Relaxed structures: P42/mnm MgSb2O6(100) on Fm-3m BaS(100)

1 cell of MgSb2O6(100) on 2 of BaS(100), with [010] along [011]; the film is strained by −2.4% and −2.9% in the plane and +3.0% along its normal. The learned potential PET-MAD placed the film on the substrate, for up to three pairs of terminations. DFT then relaxed up to 6 Å on each side of the interface, with the rest of the substrate held and the rest of the film rigid, and the same atoms of each slab alone.

The interface (12 Ba, 8 Mg, 48 O, 12 S and 16 Sb atoms), relaxed in r2SCAN+rVV10:
96
Lattice="4.517 0 0 0 9.034 0 0 0 50.4" pbc="T T F"
S 0.002 0.002 6.613
Ba 2.262 2.259 6.607
S 0.002 4.519 6.613
Ba 2.262 6.776 6.607
Ba 0.004 0.004 9.747
S 2.26 2.264 9.738
Ba 0.004 4.521 9.747
S 2.26 6.781 9.738
S 0 0 12.955
Ba 2.259 2.259 12.955
S 0 4.517 12.955
Ba 2.259 6.775 12.955
Ba 0 0 16.149
S 2.259 2.259 16.149
Ba 0 4.517 16.149
S 2.259 6.775 16.149
Ba 2.262 2.247 19.33
S 4.515 4.438 19.337
Ba 2.263 6.774 19.305
S 0 0.055 19.385
S 2.209 6.738 22.278
Ba 0.018 4.641 22.613
Ba 0.005 8.831 22.716
S 2.204 2.257 23.314
O 3.941 7.177 24.901
O 4.126 4.071 24.995
O 4.259 0.898 25.113
Sb 3.213 2.534 25.654
Mg 3.244 5.546 25.939
Sb 3.319 8.507 26.075
O 2.195 0.982 26.591
O 2.14 3.941 26.645
O 2.139 7.071 26.762
O 4.41 2.498 27.348
O 4.494 5.529 27.486
O 4.482 8.466 27.583
Sb 0.916 3.928 28.207
Mg 0.966 1.006 28.274
Sb 0.981 6.978 28.364
O 1.916 5.434 29.105
O 1.925 2.518 29.154
O 1.957 8.471 29.175
O 4.163 0.979 29.841
O 4.194 3.944 29.778
O 4.207 7.018 29.844
Sb 3.225 2.502 30.684
Mg 3.226 5.497 30.683
Sb 3.225 8.492 30.683
O 2.309 0.98 31.554
O 2.281 3.96 31.592
O 2.284 7.034 31.595
O 0.023 2.518 32.17
O 0.049 5.497 32.21
O 0.024 8.476 32.17
Mg 0.966 0.98 33.079
Sb 0.967 3.974 33.079
Sb 0.967 7.02 33.079
O 1.884 5.497 33.949
O 1.91 2.517 33.988
O 1.909 8.477 33.989
O 4.143 0.98 34.605
O 4.167 3.959 34.564
O 4.168 7.035 34.564
Sb 3.225 2.502 35.475
Mg 3.226 5.497 35.474
Sb 3.225 8.492 35.474
O 2.309 0.98 36.345
O 2.281 3.96 36.383
O 2.284 7.034 36.386
O 0.023 2.518 36.961
O 0.049 5.497 37.001
O 0.024 8.476 36.961
Mg 0.966 0.98 37.87
Sb 0.967 3.974 37.87
Sb 0.967 7.02 37.87
O 1.901 5.497 38.721
O 1.932 2.514 38.761
O 1.93 8.48 38.763
O 4.15 0.98 39.429
O 4.196 3.953 39.39
O 4.196 7.041 39.391
Sb 3.208 2.496 40.279
Mg 3.251 5.497 40.254
Sb 3.208 8.498 40.279
O 2.231 0.98 41.133
O 2.213 3.989 41.101
O 2.214 7.004 41.103
O 4.402 2.541 41.846
O 4.403 8.453 41.845
O 4.443 5.496 41.973
Sb 1.05 3.964 42.666
Sb 1.049 7.028 42.666
Mg 0.976 0.98 42.788
O 1.819 5.497 43.635
O 1.592 2.582 43.774
O 1.589 8.411 43.775

The strained slab of P42/mnm MgSb2O6(100) alone (8 Mg, 48 O and 16 Sb atoms), relaxed in r2SCAN+rVV10:
72
Lattice="4.517 0 0 0 9.034 0 0 0 32" pbc="T T F"
O 3.846 3.874 6.513
O 3.847 7.096 6.513
O 4.102 0.968 6.681
Mg 3.227 5.485 7.492
Sb 3.309 2.496 7.621
Sb 3.309 8.474 7.621
O 2.183 0.968 8.309
O 2.145 3.913 8.447
O 2.145 7.057 8.446
O 4.494 5.485 9.15
O 4.468 2.482 9.182
O 4.468 8.488 9.182
Mg 0.988 0.968 10.022
Sb 0.949 3.969 10.004
Sb 0.949 7 10.004
O 1.891 5.485 10.85
O 1.931 2.513 10.899
O 1.931 8.457 10.899
O 4.187 3.948 11.517
O 4.187 7.022 11.517
O 4.158 0.968 11.561
Sb 3.223 2.49 12.407
Mg 3.223 5.485 12.406
Sb 3.223 8.48 12.406
O 2.306 0.968 13.277
O 2.279 3.948 13.315
O 2.281 7.022 13.318
O 0.021 2.505 13.893
O 0.047 5.485 13.933
O 0.021 8.464 13.892
Mg 0.964 0.968 14.802
Sb 0.965 3.962 14.802
Sb 0.964 7.008 14.802
O 1.908 2.505 15.711
O 1.882 5.485 15.672
O 1.907 8.465 15.712
O 4.14 0.968 16.328
O 4.165 3.947 16.287
O 4.166 7.023 16.287
Sb 3.223 2.49 17.198
Mg 3.223 5.485 17.197
Sb 3.223 8.48 17.197
O 2.306 0.968 18.068
O 2.279 3.948 18.106
O 2.281 7.022 18.109
O 0.021 2.505 18.684
O 0.047 5.485 18.724
O 0.021 8.464 18.683
Mg 0.964 0.968 19.593
Sb 0.965 3.962 19.593
Sb 0.964 7.008 19.593
O 1.899 5.485 20.444
O 1.93 2.502 20.484
O 1.928 8.468 20.486
O 4.193 3.941 21.113
O 4.194 7.029 21.113
O 4.147 0.968 21.152
Sb 3.206 2.484 22.002
Mg 3.248 5.485 21.976
Sb 3.206 8.486 22.002
O 2.211 3.977 22.824
O 2.212 6.992 22.826
O 2.228 0.968 22.856
O 4.4 2.529 23.569
O 4.401 8.44 23.568
O 4.441 5.484 23.696
Sb 1.048 3.951 24.388
Sb 1.047 7.016 24.389
Mg 0.974 0.968 24.511
O 1.817 5.485 25.358
O 1.59 2.57 25.497
O 1.586 8.398 25.497
